Relaxed surfaces of SiGe3Nb8Te16 (P-1)

Miller indices refer to the conventional cell with roughly a = 7.5 Å, b = 15.9 Å, c = 6.5 Å, alpha = 90.2°, beta = 106.5°, gamma = 89.9°. A slab's termination, or an adsorbate's site, needn't be the most stable one. Unless it was free, the lattice is the bulk crystal's, which may come from another functional.

A (100) slab (6 Ge, 16 Nb, 2 Si and 32 Te atoms), relaxed in r2SCAN+rVV10:
56
Lattice="6.4565 0 0 0.0703 15.8726 0 0 0 25.8122" pbc="T T F"
Te 2.516 0.853 7.419
Te 5.724 3.04 7.388
Te 2.961 4.856 7.392
Te 6.191 7.011 7.392
Te 2.497 8.839 7.397
Te 5.727 10.987 7.399
Te 2.964 12.801 7.389
Te 6.171 14.992 7.418
Nb 0.409 1.259 9.29
Nb 3.666 2.67 9.289
Ge 1.117 3.95 9.282
Nb 5.032 5.214 9.284
Nb 1.803 6.654 9.284
Ge 4.343 7.923 9.284
Nb 0.429 9.19 9.291
Nb 3.656 10.632 9.292
Ge 1.111 11.894 9.287
Nb 5.022 13.176 9.288
Nb 1.822 14.586 9.288
Si 4.377 15.859 9.284
Te 2.519 0.858 11.161
Te 5.727 3.039 11.189
Te 2.958 4.861 11.173
Te 6.188 7.003 11.175
Te 2.501 8.838 11.185
Te 5.73 10.984 11.186
Te 2.962 12.808 11.184
Te 6.167 14.989 11.155
Te 3.586 3.023 14.628
Te 0.817 4.847 14.626
Te 4.047 6.993 14.627
Te 0.359 8.828 14.637
Te 3.59 10.969 14.639
Te 0.82 12.791 14.623
Te 0.381 0.842 14.657
Te 4.029 14.973 14.651
Nb 4.725 1.245 16.524
Nb 1.526 2.655 16.525
Ge 5.436 3.936 16.525
Nb 2.892 5.199 16.52
Nb 6.119 6.64 16.521
Ge 2.205 7.908 16.528
Nb 4.745 9.177 16.528
Nb 1.516 10.617 16.528
Ge 5.43 11.881 16.53
Nb 2.881 13.161 16.524
Nb 6.139 14.572 16.523
Si 2.241 15.844 16.528
Te 0.377 0.838 18.395
Te 3.584 3.029 18.423
Te 0.82 4.844 18.413
Te 4.05 6.992 18.415
Te 0.357 8.819 18.42
Te 3.587 10.975 18.42
Te 0.824 12.79 18.424
Te 4.031 14.978 18.393
